Relaxed structures from a DFT study of these cases:
- tetrakis(dimethylamido)molybdenum adsorbed on a full inhibitor layer of acetic acid (bound by AcOH → C2H3O2* + ½ H2; 7.4 per nm²) on bare W(110)
- the reaction Mo(NMe2)4 → C8H23MoN4* + H* (by C-H scission; Mo(NMe2)4 = tetrakis(dimethylamido)molybdenum) at a full inhibitor layer of acetic acid (bound by AcOH → C2H3O2* + ½ H2; 7.4 per nm²) on bare W(110)
- the reaction Mo(NMe2)4 → Mo(NMe2)3* + NMe2* (Mo(NMe2)4 = tetrakis(dimethylamido)molybdenum) at a full inhibitor layer of acetic acid (bound by AcOH → C2H3O2* + ½ H2; 7.4 per nm²) on bare W(110)
- the reaction [C2H3O2]* + Mo(NMe2)4 → NMe2* + [C2H3O2]Mo(NMe2)3* (Mo(NMe2)4 = tetrakis(dimethylamido)molybdenum) at a full inhibitor layer of acetic acid (bound by AcOH → C2H3O2* + ½ H2; 7.4 per nm²) on bare W(110)
- tetrakis(dimethylamido)molybdenum adsorbed on a full inhibitor layer of acetic acid (bound by AcOH → C2H3O2* + ½ H2; 7.4 per nm²), less one molecule per cell, on bare W(110)
- the reaction Mo(NMe2)4 → C8H23MoN4* + H* (by C-H scission; Mo(NMe2)4 = tetrakis(dimethylamido)molybdenum) at a full inhibitor layer of acetic acid (bound by AcOH → C2H3O2* + ½ H2; 7.4 per nm²), less one molecule per cell, on bare W(110)
- the reaction Mo(NMe2)4 → Mo(NMe2)3* + NMe2* (Mo(NMe2)4 = tetrakis(dimethylamido)molybdenum) at a full inhibitor layer of acetic acid (bound by AcOH → C2H3O2* + ½ H2; 7.4 per nm²), less one molecule per cell, on bare W(110)
- the reaction [C2H3O2]* + Mo(NMe2)4 → NMe2* + [C2H3O2]Mo(NMe2)3* (Mo(NMe2)4 = tetrakis(dimethylamido)molybdenum) at a full inhibitor layer of acetic acid (bound by AcOH → C2H3O2* + ½ H2; 7.4 per nm²), less one molecule per cell, on bare W(110)

They can include metastable forms and reference structures, such as a clean host or a free molecule. Learned potentials proposed many of the starting structures, and made any amorphous part.

A slab (C30H57MoN4O22W84), relaxed in r2SCAN+rVV10 with the first 42 atoms held:
198
Lattice="12.9382 0 0 -5.9863 11.47 0 0 0 32.5" pbc="T T F"
W 3.862 0.273 6
W 11.586 0.819 6
W 6.373 1.365 6
W 1.159 1.912 6
W 8.883 2.458 6
W 3.669 3.004 6
W -1.545 3.55 6
W 6.179 4.096 6
W 0.965 4.643 6
W 8.69 5.189 6
W 3.476 5.735 6
W -1.738 6.281 6
W 5.986 6.827 6
W 0.772 7.374 6
W 8.497 7.92 6
W 3.283 8.466 6
W -1.931 9.012 6
W 5.793 9.558 6
W 0.579 10.104 6
W -4.635 10.651 6
W 3.09 11.197 6
W 0 0 8.235
W 7.724 0.546 8.235
W 2.51 1.092 8.235
W 10.235 1.639 8.235
W 5.021 2.185 8.235
W -0.193 2.731 8.235
W 7.531 3.277 8.235
W 2.317 3.823 8.235
W 10.042 4.37 8.235
W 4.828 4.916 8.235
W -0.386 5.462 8.235
W 7.338 6.008 8.235
W 2.124 6.554 8.235
W -3.09 7.101 8.235
W 4.635 7.647 8.235
W -0.579 8.193 8.235
W 7.145 8.739 8.235
W 1.931 9.285 8.235
W -3.283 9.832 8.235
W 4.441 10.378 8.235
W -0.772 10.924 8.235
W -1.553 3.553 10.449
W -1.928 9.011 10.449
W 3.856 0.275 10.465
W 11.587 0.813 10.457
W 6.37 1.365 10.48
W 1.159 1.917 10.459
W 8.881 2.455 10.457
W 3.673 3.014 10.47
W 6.171 4.093 10.478
W 0.974 4.641 10.464
W 8.68 5.192 10.457
W 3.483 5.731 10.472
W -1.729 6.286 10.455
W 5.977 6.824 10.475
W 0.777 7.37 10.477
W 8.5 7.92 10.455
W 3.282 8.463 10.467
W 5.796 9.563 10.473
W 0.578 10.106 10.46
W -4.628 10.652 10.46
W 3.089 11.195 10.453
W -0.215 2.735 12.629
W 10.038 4.369 12.635
W 12.923 0.024 12.661
W 7.728 0.523 12.678
W 2.528 1.079 12.669
W 10.195 1.658 12.659
W 5.023 2.182 12.691
W 7.513 3.269 12.668
W 2.295 3.831 12.691
W -0.398 5.474 12.655
W 7.361 5.982 12.659
W 2.142 6.544 12.683
W -3.094 7.12 12.652
W 4.666 7.654 12.675
W -0.581 8.185 12.681
W 7.154 8.763 12.654
W 1.969 9.26 12.659
W -3.291 9.826 12.678
W 4.44 10.405 12.675
W -0.754 10.89 12.652
W 4.813 4.929 12.784
O 12.707 0.015 14.733
O 2.53 0.821 14.748
O 10.154 1.944 14.735
O -0.126 2.841 14.701
O 7.334 3.119 14.736
O 1.952 3.62 14.734
O 9.985 4.164 14.707
O -0.428 5.681 14.726
O 7.651 6.072 14.708
O -3.262 6.983 14.708
O 6.966 8.69 14.722
O 2.052 9.028 14.731
O -3.268 10.068 14.741
O -0.546 10.897 14.716
O 7.508 0.26 14.761
O 5.282 2.251 14.773
O 4.849 5.001 14.763
O 2.246 6.813 14.776
O 4.907 7.85 14.764
O -0.618 7.902 14.761
O 4.646 10.673 14.752
C 10.014 3.057 15.318
C 0.909 3.217 15.322
C 8.659 6.527 15.315
C -0.583 6.778 15.34
C 2.26 7.944 15.348
C -3.332 11.178 15.341
C 0.525 11.187 15.325
C 5.64 11.205 15.329
C 6.331 2.658 15.358
C 5.931 8.31 15.351
C 4.848 5.085 16.061
H 2.765 5.053 16.382
H 3.522 3.486 16.476
O 5.77 5.553 16.722
C 11.527 0.105 16.775
H 11.664 1.181 16.841
C 6.424 2.575 16.849
C 9.847 3.099 16.803
C 0.869 3.154 16.819
C 3.643 4.532 16.753
C 8.68 6.562 16.808
C -0.715 6.704 16.828
C 2.542 8.018 16.817
C 5.928 8.451 16.839
C 0.582 10.825 16.775
C -3.26 11.185 16.836
H 0.351 9.763 16.855
H 8.99 3.728 17.032
H 7.216 1.876 17.115
H -0.11 2.821 17.147
H -1.468 5.957 17.074
H 3.247 7.24 17.103
H 8.958 7.567 17.132
H 2.946 9 17.051
H 5.087 9.071 17.142
H 3.33 0.56 17.171
H 9.694 2.104 17.208
H 1.628 2.456 17.177
H 9.452 5.881 17.166
H 7.716 6.269 17.206
H -0.994 7.668 17.248
H 6.86 8.902 17.17
H -2.839 10.248 17.198
H 1.564 11.028 17.194
H -4.267 11.309 17.243
H 4.566 11.304 17.178
H 5.48 2.246 17.277
H 6.682 3.553 17.25
H 10.728 3.553 17.265
H 1.086 4.128 17.254
H 0.227 6.362 17.262
H 5.802 7.47 17.291
H -0.183 11.368 17.33
H 1.625 7.887 17.394
H 6.332 11.102 17.354
H 3.75 4.645 17.831
H 8.517 1.231 18.974
H 8.066 4.478 19.004
H 5.651 4.535 19.103
H 4.975 1.248 19.239
H 2.887 10.983 19.273
H 10.098 0.745 19.616
H -1.227 10.981 19.557
C 9.018 0.537 19.652
C 4.619 0.521 19.971
C 8.082 4.117 20.041
H 3.537 0.67 20.101
C 5.687 4.146 20.128
H 8.976 3.503 20.177
N 6.885 3.342 20.329
H 4.794 3.542 20.305
H 8.164 5.004 20.688
H 5.661 5.011 20.807
N 8.501 0.7 20.997
N 5.322 0.701 21.228
Mo 6.936 1.758 21.44
H 2.92 10.168 21.589
H -0.934 10.159 21.86
C 3.099 11.204 21.913
H 4.188 11.34 21.982
C -1.083 11.189 22.216
H -2.15 11.3 22.454
H 2.678 11.332 22.912
H -0.515 11.319 23.14
N 7.064 2.322 23.29
H 9.156 2.449 23.284
H 4.991 2.438 23.571
C 8.31 2.74 23.91
C 5.913 2.736 24.074
H 8.349 3.829 24.062
H 5.89 3.825 24.226
H 8.434 2.27 24.895
H 5.928 2.268 25.068

A slab (C30H57MoN4O22W84), relaxed in r2SCAN+rVV10 with the first 42 atoms held:
198
Lattice="12.9382 0 0 -5.9863 11.47 0 0 0 32.5" pbc="T T F"
W 3.862 0.273 6
W 11.586 0.819 6
W 6.373 1.365 6
W 1.159 1.912 6
W 8.883 2.458 6
W 3.669 3.004 6
W -1.545 3.55 6
W 6.179 4.096 6
W 0.965 4.643 6
W 8.69 5.189 6
W 3.476 5.735 6
W -1.738 6.281 6
W 5.986 6.827 6
W 0.772 7.374 6
W 8.497 7.92 6
W 3.283 8.466 6
W -1.931 9.012 6
W 5.793 9.558 6
W 0.579 10.104 6
W -4.635 10.651 6
W 3.09 11.197 6
W 0 0 8.235
W 7.724 0.546 8.235
W 2.51 1.092 8.235
W 10.235 1.639 8.235
W 5.021 2.185 8.235
W -0.193 2.731 8.235
W 7.531 3.277 8.235
W 2.317 3.823 8.235
W 10.042 4.37 8.235
W 4.828 4.916 8.235
W -0.386 5.462 8.235
W 7.338 6.008 8.235
W 2.124 6.554 8.235
W -3.09 7.101 8.235
W 4.635 7.647 8.235
W -0.579 8.193 8.235
W 7.145 8.739 8.235
W 1.931 9.285 8.235
W -3.283 9.832 8.235
W 4.441 10.378 8.235
W -0.772 10.924 8.235
W -1.553 3.553 10.449
W -1.928 9.011 10.449
W 3.856 0.275 10.465
W 11.586 0.813 10.457
W 6.37 1.365 10.48
W 1.159 1.917 10.459
W 8.881 2.456 10.458
W 3.673 3.013 10.47
W 6.171 4.092 10.478
W 0.974 4.64 10.464
W 8.68 5.192 10.457
W 3.483 5.731 10.472
W -1.728 6.285 10.455
W 5.977 6.824 10.474
W 0.777 7.37 10.477
W 8.5 7.919 10.455
W 3.282 8.463 10.467
W 5.796 9.563 10.473
W 0.579 10.106 10.46
W -4.628 10.651 10.46
W 3.089 11.194 10.454
W -0.215 2.735 12.63
W 10.038 4.369 12.636
W 12.924 0.024 12.659
W 7.728 0.524 12.677
W 2.528 1.08 12.668
W 10.195 1.658 12.659
W 5.022 2.18 12.69
W 7.514 3.269 12.668
W 2.295 3.83 12.691
W -0.398 5.473 12.656
W 7.362 5.983 12.66
W 2.142 6.544 12.682
W -3.094 7.119 12.652
W 4.666 7.653 12.674
W -0.58 8.186 12.679
W 7.153 8.762 12.654
W 1.97 9.26 12.66
W -3.291 9.826 12.677
W 4.44 10.403 12.675
W -0.754 10.89 12.652
W 4.813 4.928 12.784
O 12.708 0.015 14.73
O 2.527 0.82 14.747
O 10.153 1.942 14.736
O -0.126 2.842 14.701
O 7.333 3.118 14.736
O 1.951 3.622 14.735
O 9.984 4.163 14.708
O -0.428 5.684 14.727
O 7.65 6.071 14.708
O -3.263 6.983 14.709
O 6.965 8.691 14.723
O 2.054 9.024 14.732
O -3.27 10.068 14.739
O -0.546 10.896 14.715
O 7.508 0.258 14.76
O 5.281 2.25 14.772
O 4.851 5.001 14.764
O 2.246 6.808 14.774
O 4.906 7.85 14.763
O -0.619 7.905 14.758
O 4.646 10.674 14.752
C 10.014 3.056 15.319
C 0.908 3.22 15.323
C 8.657 6.529 15.316
C -0.583 6.782 15.339
C 2.26 7.938 15.348
C -3.336 11.177 15.34
C 0.526 11.185 15.324
C 5.641 11.206 15.328
C 6.329 2.658 15.358
C 5.929 8.31 15.351
C 4.852 5.082 16.061
H 2.771 5.046 16.391
H 3.527 3.477 16.47
O 5.77 5.556 16.722
C 11.531 0.108 16.773
H 11.682 1.183 16.839
C 6.42 2.573 16.848
C 9.847 3.098 16.804
C 0.867 3.158 16.82
C 3.65 4.521 16.755
C 8.677 6.564 16.808
C -0.721 6.711 16.827
C 2.538 8.006 16.818
C 5.92 8.454 16.838
C 0.586 10.82 16.772
C -3.274 11.183 16.835
H 0.354 9.757 16.85
H 8.971 3.704 17.03
H 7.211 1.873 17.116
H -0.119 2.846 17.148
H -1.521 6.013 17.068
H 3.258 7.24 17.097
H -3.937 7.553 17.134
H 2.921 8.994 17.063
H 5.082 9.08 17.135
H 3.348 0.534 17.17
H 9.719 2.102 17.216
H 1.612 2.446 17.177
H 9.413 5.844 17.168
H 7.7 6.31 17.204
H 6.854 8.899 17.173
H -2.894 10.232 17.203
H 1.57 11.021 17.187
H 4.567 11.319 17.175
H -4.278 11.352 17.234
H 5.475 2.242 17.273
H 6.676 3.551 17.253
H 10.714 3.579 17.265
H 1.104 4.127 17.255
H 0.196 6.309 17.263
H 5.785 7.475 17.292
H -0.944 7.688 17.25
H -0.176 11.363 17.331
H 1.623 7.847 17.392
H 6.33 11.096 17.353
H 3.761 4.626 17.833
H 8.453 1.186 18.966
H 8.059 4.454 19.021
H 4.96 1.331 19.207
H 5.648 4.547 19.163
H 2.804 10.932 19.249
H -1.318 11.068 19.488
C 8.948 0.481 19.636
H 10.031 0.678 19.598
C 4.562 0.605 19.919
H 3.484 0.796 20.033
H 8.974 3.433 20.15
C 8.096 4.075 20.05
C 5.705 4.165 20.191
N 6.886 3.328 20.359
H 4.802 3.586 20.4
H 8.222 4.947 20.71
H 5.722 5.036 20.863
N 8.44 0.64 20.986
N 5.248 0.735 21.191
Mo 6.898 1.726 21.444
H 2.833 10.096 21.547
H -1.116 10.199 21.783
C 3.026 11.124 21.887
H 4.117 11.244 21.955
C -1.22 11.229 22.155
H -2.285 11.389 22.375
H 2.609 11.241 22.888
H -0.664 11.316 23.09
N 7.034 2.232 23.31
H 9.13 2.297 23.314
H 4.965 2.414 23.589
C 8.291 2.588 23.948
C 5.895 2.66 24.104
H 8.363 3.668 24.144
H 5.909 3.742 24.298
H 8.398 2.074 24.914
H 5.889 2.154 25.081

A slab (C28H54MoN4O20W84), relaxed in r2SCAN+rVV10 with the first 42 atoms held:
191
Lattice="12.9382 0 0 -5.9863 11.47 0 0 0 32.5" pbc="T T F"
W 3.862 0.273 6
W 11.586 0.819 6
W 6.373 1.365 6
W 1.159 1.912 6
W 8.883 2.458 6
W 3.669 3.004 6
W -1.545 3.55 6
W 6.179 4.096 6
W 0.965 4.643 6
W 8.69 5.189 6
W 3.476 5.735 6
W -1.738 6.281 6
W 5.986 6.827 6
W 0.772 7.374 6
W 8.497 7.92 6
W 3.283 8.466 6
W -1.931 9.012 6
W 5.793 9.558 6
W 0.579 10.104 6
W -4.635 10.651 6
W 3.09 11.197 6
W 0 0 8.235
W 7.724 0.546 8.235
W 2.51 1.092 8.235
W 10.235 1.639 8.235
W 5.021 2.185 8.235
W -0.193 2.731 8.235
W 7.531 3.277 8.235
W 2.317 3.823 8.235
W 10.042 4.37 8.235
W 4.828 4.916 8.235
W -0.386 5.462 8.235
W 7.338 6.008 8.235
W 2.124 6.554 8.235
W -3.09 7.101 8.235
W 4.635 7.647 8.235
W -0.579 8.193 8.235
W 7.145 8.739 8.235
W 1.931 9.285 8.235
W -3.283 9.832 8.235
W 4.441 10.378 8.235
W -0.772 10.924 8.235
W 3.858 0.273 10.469
W 11.591 0.816 10.469
W 6.375 1.364 10.484
W 1.156 1.919 10.472
W 8.887 2.456 10.467
W 3.67 3.005 10.459
W -1.552 3.548 10.467
W 6.18 4.088 10.467
W 0.967 4.639 10.467
W 8.683 5.189 10.462
W 3.477 5.734 10.467
W -1.736 6.283 10.464
W 5.973 6.812 10.451
W 0.771 7.37 10.479
W 8.495 7.923 10.458
W 3.278 8.465 10.463
W -1.929 9.014 10.454
W 5.798 9.562 10.463
W 0.578 10.109 10.465
W -4.62 10.671 10.455
W 3.093 11.194 10.457
W 7.154 8.749 12.536
W 12.93 -0.001 12.68
W 7.736 0.534 12.686
W 2.529 1.08 12.678
W 10.219 1.646 12.677
W 5.013 2.199 12.687
W -0.181 2.724 12.677
W 7.511 3.292 12.674
W 2.316 3.837 12.688
W 10.035 4.36 12.671
W 4.811 4.935 12.679
W -0.414 5.468 12.665
W 7.345 6.012 12.657
W 2.116 6.551 12.672
W -3.109 7.114 12.658
W 4.676 7.653 12.662
W -0.592 8.191 12.682
W 1.956 9.268 12.663
W -3.293 9.83 12.686
W 4.449 10.368 12.682
W -0.756 10.901 12.663
O 10.243 1.898 14.749
O 7.298 3.226 14.747
O 4.885 5.226 14.75
O -0.468 5.68 14.737
O -3.297 7.009 14.74
O 1.968 9.034 14.734
O -0.554 10.966 14.728
O 7.498 0.337 14.774
O 2.519 0.823 14.756
O 5.232 2.386 14.771
O 0.038 2.857 14.758
O 2.101 3.71 14.754
O 9.994 4.116 14.758
O 7.53 6.299 14.759
O 2.141 6.81 14.766
O 4.795 7.458 14.764
O -0.662 7.902 14.767
O -3.291 10.068 14.765
O 4.626 10.497 14.752
O 6.726 11.254 14.78
C 10.1 3.003 15.35
C 8.571 6.722 15.344
C -0.645 6.776 15.344
C 2.102 7.937 15.346
C 0.498 11.309 15.343
C 6.247 2.865 15.355
C 1.078 3.272 15.352
C 4.886 6.339 15.351
C 5.659 10.89 15.362
C -3.357 11.184 15.356
C 6.238 3.011 16.845
C 10.056 2.966 16.844
C 1.087 3.229 16.847
C 5.019 6.315 16.842
C -0.846 6.698 16.826
C 8.506 6.952 16.825
C 2.238 8.006 16.834
C 0.499 11.093 16.824
C 5.635 10.885 16.859
C -3.336 11.193 16.852
H -1.651 5.99 17.027
H 7.65 7.591 17.049
H 0.135 10.084 17.018
H 6.674 3.972 17.11
H 5.998 5.915 17.096
H 3.071 8.67 17.069
H 12.087 0.323 17.245
H 3.099 0.647 17.217
H 0.882 2.207 17.173
H 9.381 2.171 17.163
H 11.053 2.728 17.225
H 5.226 2.93 17.236
H 2.052 3.552 17.233
H 0.293 3.87 17.235
H 9.732 3.922 17.25
H -3.521 7.427 17.177
H -1.093 7.675 17.239
H 6.211 10.031 17.23
H -2.797 10.325 17.228
H 4.611 10.806 17.218
H -4.368 11.147 17.212
H 1.495 11.226 17.24
H 5.782 0.311 17.297
H 6.868 2.24 17.293
H 4.269 5.648 17.271
H 8.356 6.004 17.349
H 0.057 6.313 17.302
H 2.408 7.023 17.262
H 4.921 7.314 17.258
H 1.342 8.444 17.271
H 0.477 0.932 19.095
H 10.395 0.788 19.171
H 5.061 8.907 19.201
H -4.985 9.932 19.164
H 8.63 0.726 19.378
H 3.427 8.26 19.466
C 9.572 1.081 19.825
H 9.529 2.18 19.841
H 4.843 7.292 19.904
C 4.443 8.317 19.882
C 0.269 0.853 20.171
C 7.711 9.974 20.236
H -0.469 1.614 20.428
H 7.331 8.995 20.535
N 6.718 11.002 20.504
H 1.208 1.084 20.696
H -4.284 10.161 20.772
N 9.779 0.554 21.161
N 4.456 8.911 21.208
H 7.71 0.51 21.644
Mo 5.136 10.688 21.583
H 2.551 8.142 21.754
C 8.667 0.882 22.038
C 3.588 8.185 22.119
H 8.569 1.971 22.154
H 3.932 7.148 22.243
H 8.826 0.449 23.027
H 3.591 8.662 23.101
N 5.587 10.803 23.466
H 11.221 1.394 23.609
H 6.159 8.792 23.617
C 11.681 0.59 24.186
C 6.218 9.715 24.196
H -0.211 0.862 24.388
H 7.276 9.922 24.411
H 11.168 0.53 25.157
H 5.717 9.547 25.16

A slab (C28H54MoN4O20W84), relaxed in r2SCAN+rVV10 with the first 42 atoms held:
191
Lattice="12.9382 0 0 -5.9863 11.47 0 0 0 32.5" pbc="T T F"
W 3.862 0.273 6
W 11.586 0.819 6
W 6.373 1.365 6
W 1.159 1.912 6
W 8.883 2.458 6
W 3.669 3.004 6
W -1.545 3.55 6
W 6.179 4.096 6
W 0.965 4.643 6
W 8.69 5.189 6
W 3.476 5.735 6
W -1.738 6.281 6
W 5.986 6.827 6
W 0.772 7.374 6
W 8.497 7.92 6
W 3.283 8.466 6
W -1.931 9.012 6
W 5.793 9.558 6
W 0.579 10.104 6
W -4.635 10.651 6
W 3.09 11.197 6
W 0 0 8.235
W 7.724 0.546 8.235
W 2.51 1.092 8.235
W 10.235 1.639 8.235
W 5.021 2.185 8.235
W -0.193 2.731 8.235
W 7.531 3.277 8.235
W 2.317 3.823 8.235
W 10.042 4.37 8.235
W 4.828 4.916 8.235
W -0.386 5.462 8.235
W 7.338 6.008 8.235
W 2.124 6.554 8.235
W -3.09 7.101 8.235
W 4.635 7.647 8.235
W -0.579 8.193 8.235
W 7.145 8.739 8.235
W 1.931 9.285 8.235
W -3.283 9.832 8.235
W 4.441 10.378 8.235
W -0.772 10.924 8.235
W 3.858 0.273 10.469
W 11.591 0.816 10.47
W 6.375 1.364 10.483
W 1.156 1.919 10.471
W 8.888 2.456 10.466
W 3.67 3.005 10.459
W -1.552 3.548 10.466
W 6.18 4.088 10.467
W 0.967 4.639 10.467
W 8.683 5.19 10.462
W 3.477 5.735 10.468
W -1.736 6.284 10.464
W 5.973 6.812 10.451
W 0.772 7.37 10.479
W 8.495 7.922 10.457
W 3.279 8.465 10.464
W -1.929 9.014 10.454
W 5.798 9.561 10.464
W 0.578 10.109 10.465
W -4.62 10.671 10.455
W 3.093 11.193 10.458
W 7.154 8.749 12.536
W 12.93 -0.001 12.681
W 7.735 0.534 12.684
W 2.528 1.08 12.68
W 10.218 1.646 12.676
W 5.012 2.198 12.685
W -0.18 2.725 12.676
W 7.512 3.292 12.671
W 2.316 3.837 12.687
W 10.036 4.36 12.67
W 4.811 4.934 12.679
W -0.414 5.469 12.665
W 7.347 6.013 12.658
W 2.117 6.551 12.674
W -3.109 7.114 12.657
W 4.678 7.652 12.665
W -0.591 8.191 12.68
W 1.958 9.268 12.665
W -3.294 9.83 12.685
W 4.45 10.367 12.685
W -0.756 10.901 12.661
O 7.298 3.223 14.742
O 4.888 5.222 14.75
O -0.465 5.685 14.737
O -3.293 7.004 14.739
O 1.975 9.035 14.738
O -0.555 10.964 14.725
O 7.498 0.338 14.771
O 2.519 0.822 14.759
O 10.247 1.899 14.75
O 5.232 2.382 14.767
O 0.036 2.863 14.756
O 2.099 3.715 14.754
O 9.998 4.117 14.756
O 7.537 6.288 14.759
O 2.144 6.812 14.77
O 4.799 7.453 14.77
O -0.658 7.907 14.765
O -3.291 10.067 14.763
O 4.626 10.506 14.755
O 6.723 11.269 14.78
C 6.246 2.863 15.349
C 10.109 3.006 15.349
C 8.581 6.702 15.346
C -0.639 6.782 15.343
C 0.498 11.308 15.34
C 1.071 3.287 15.35
C 4.889 6.333 15.355
C 2.107 7.938 15.35
C 5.655 10.912 15.364
C -3.353 11.182 15.357
C 6.236 3.019 16.837
C 10.062 2.973 16.844
C 1.069 3.265 16.846
C 5.02 6.298 16.846
C -0.837 6.709 16.826
C 8.529 6.892 16.831
C 2.24 8.003 16.84
C 0.505 11.091 16.819
C 5.623 10.928 16.862
C -3.311 11.18 16.853
H -1.659 6.02 17.025
H 0.137 10.085 17.017
H 6.707 3.966 17.093
H 5.993 5.881 17.1
H 7.646 7.479 17.089
H 3.074 8.665 17.083
H 12.184 0.301 17.244
H 3.018 0.675 17.224
H 0.954 2.233 17.185
H 9.209 2.367 17.156
H 10.965 2.495 17.228
H 5.22 2.979 17.225
H 1.995 3.679 17.238
H 0.214 3.835 17.214
H -3.517 7.403 17.182
H -1.065 7.689 17.24
H 6.079 10.007 17.24
H -2.66 10.38 17.202
H -4.319 10.993 17.235
H 4.594 10.979 17.212
H 1.506 11.219 17.227
H 5.797 0.315 17.299
H 6.834 2.231 17.298
H 9.971 3.976 17.255
H 4.261 5.636 17.266
H 8.439 5.923 17.33
H 0.056 6.301 17.302
H 2.404 7.017 17.264
H 4.932 7.293 17.273
H 1.342 8.44 17.274
H -1.27 4.55 18.983
H -0.609 2.15 19.091
H 9.401 0.962 19.168
H 8.42 4.163 19.16
H 7.829 0.205 19.52
H 6.692 4.008 19.545
C 8.862 0.328 19.876
C 7.647 4.436 19.883
H 7.536 5.531 19.868
H 3.345 10.803 19.863
C -1.536 4.483 20.047
C -0.885 2.175 20.154
H -2.348 5.188 20.237
H 11.73 1.173 20.444
N 10.985 3.134 20.388
H -0.653 4.803 20.621
H 0.026 2.425 20.718
N 8.911 0.908 21.208
N 8.016 3.967 21.206
Mo 9.477 2.733 21.541
H 1.126 11.44 21.842
H 6.005 3.77 21.867
C 8.155 0.113 22.16
C 6.96 4.225 22.171
H 6.784 5.305 22.279
H 2.613 10.584 22.276
H 8.154 0.598 23.138
H 7.237 3.827 23.148
N 10.018 2.924 23.393
H 9.585 4.974 23.477
H 10.706 0.953 23.58
C 10.732 1.896 24.13
C 10.087 4.208 24.071
H -1.813 4.528 24.244
H 11.784 2.168 24.304
H 10.273 1.73 25.115
H 9.594 4.159 25.052

A slab (C20H30O20W84), relaxed in r2SCAN+rVV10 with the first 42 atoms held:
154
Lattice="12.9382 0 0 -5.9863 11.47 0 0 0 25" pbc="T T F"
W 3.862 0.273 6
W 11.586 0.819 6
W 6.373 1.365 6
W 1.159 1.912 6
W 8.883 2.458 6
W 3.669 3.004 6
W -1.545 3.55 6
W 6.179 4.096 6
W 0.965 4.643 6
W 8.69 5.189 6
W 3.476 5.735 6
W -1.738 6.281 6
W 5.986 6.827 6
W 0.772 7.374 6
W 8.497 7.92 6
W 3.283 8.466 6
W -1.931 9.012 6
W 5.793 9.558 6
W 0.579 10.104 6
W -4.635 10.651 6
W 3.09 11.197 6
W 0 0 8.235
W 7.724 0.546 8.235
W 2.51 1.092 8.235
W 10.235 1.639 8.235
W 5.021 2.185 8.235
W -0.193 2.731 8.235
W 7.531 3.277 8.235
W 2.317 3.823 8.235
W 10.042 4.37 8.235
W 4.828 4.916 8.235
W -0.386 5.462 8.235
W 7.338 6.008 8.235
W 2.124 6.554 8.235
W -3.09 7.101 8.235
W 4.635 7.647 8.235
W -0.579 8.193 8.235
W 7.145 8.739 8.235
W 1.931 9.285 8.235
W -3.283 9.832 8.235
W 4.441 10.378 8.235
W -0.772 10.924 8.235
W 3.85 0.258 10.448
W 6.188 4.103 10.446
W 11.591 0.812 10.468
W 6.372 1.366 10.46
W 1.152 1.918 10.467
W 8.887 2.457 10.461
W 3.673 3.006 10.452
W -1.552 3.554 10.47
W 0.971 4.641 10.469
W 8.687 5.187 10.47
W 3.479 5.737 10.472
W -1.731 6.28 10.466
W 5.981 6.83 10.473
W 0.774 7.375 10.483
W 8.496 7.914 10.478
W 3.283 8.466 10.467
W -1.927 9.012 10.459
W 5.792 9.56 10.466
W 0.576 10.108 10.464
W -4.631 10.653 10.47
W 3.091 11.196 10.45
W 4.998 2.203 12.543
W 7.736 0.555 12.669
W 2.521 1.1 12.663
W 10.226 1.639 12.66
W -0.181 2.73 12.67
W 7.493 3.261 12.664
W 2.303 3.843 12.694
W 10.053 4.367 12.682
W 4.785 4.904 12.673
W -0.411 5.48 12.673
W 7.342 5.948 12.667
W 2.103 6.574 12.68
W -3.144 7.124 12.68
W 4.683 7.638 12.689
W -0.603 8.209 12.681
W 7.204 8.691 12.678
W 1.957 9.289 12.659
W -3.259 9.873 12.669
W 4.453 10.357 12.681
W -0.753 10.928 12.674
W 6.949 11.464 12.678
O 7.568 0.456 14.737
O 10.313 1.861 14.727
O 4.719 5.126 14.747
O -0.49 5.705 14.749
O 1.923 9.104 14.72
O 4.669 10.458 14.739
O 2.535 0.912 14.75
O 0.04 2.86 14.759
O 7.428 3.414 14.759
O 2.086 3.743 14.75
O 10.117 4.084 14.783
O 7.366 5.643 14.766
O 2.07 6.88 14.794
O -3.469 7.355 14.764
O 4.734 7.359 14.776
O -0.716 7.925 14.767
O 7.516 8.486 14.754
O -3.189 10.17 14.754
O -0.527 11.201 14.762
O 6.734 11.304 14.77
C 6.518 0.113 15.347
C 10.294 2.964 15.346
C -0.717 6.797 15.345
C 8.507 7.95 15.337
C -3.278 11.281 15.35
C 1.073 3.288 15.353
C 7.431 4.527 15.358
C 4.716 6.234 15.357
C 1.977 8.013 15.353
C 5.695 10.87 15.35
C 6.505 0.23 16.84
C 10.501 2.894 16.828
C 1.104 3.248 16.849
C 7.58 4.515 16.848
C -1.061 6.723 16.8
C 8.544 8.028 16.832
C 1.909 8.133 16.845
C 5.656 10.799 16.845
C -3.173 11.304 16.842
C 4.667 6.202 16.852
H -2.059 6.282 16.867
H 11.344 2.236 17.026
H 6.092 1.208 17.105
H 8.633 4.69 17.076
H 1.097 8.812 17.102
H 5.693 9.747 17.14
H 7.519 0.162 17.228
H 3.169 0.806 17.177
H 0.908 2.229 17.187
H 2.074 3.579 17.214
H 0.315 3.886 17.247
H 10.692 3.879 17.249
H 4.899 5.205 17.217
H 3.659 6.454 17.175
H -3.407 8.353 17.154
H 2.839 8.584 17.202
H 7.785 8.715 17.198
H -2.505 10.514 17.181
H 4.711 11.21 17.2
H 9.617 2.457 17.299
H 7.292 3.547 17.253
H 7.005 5.31 17.311
H -0.365 6.071 17.327
H 5.35 6.943 17.27
H 8.366 7.037 17.252
H 1.754 7.171 17.327
H -1.075 7.711 17.253
H -0.119 10.936 17.282
H -4.161 11.124 17.275
H 6.493 11.333 17.291
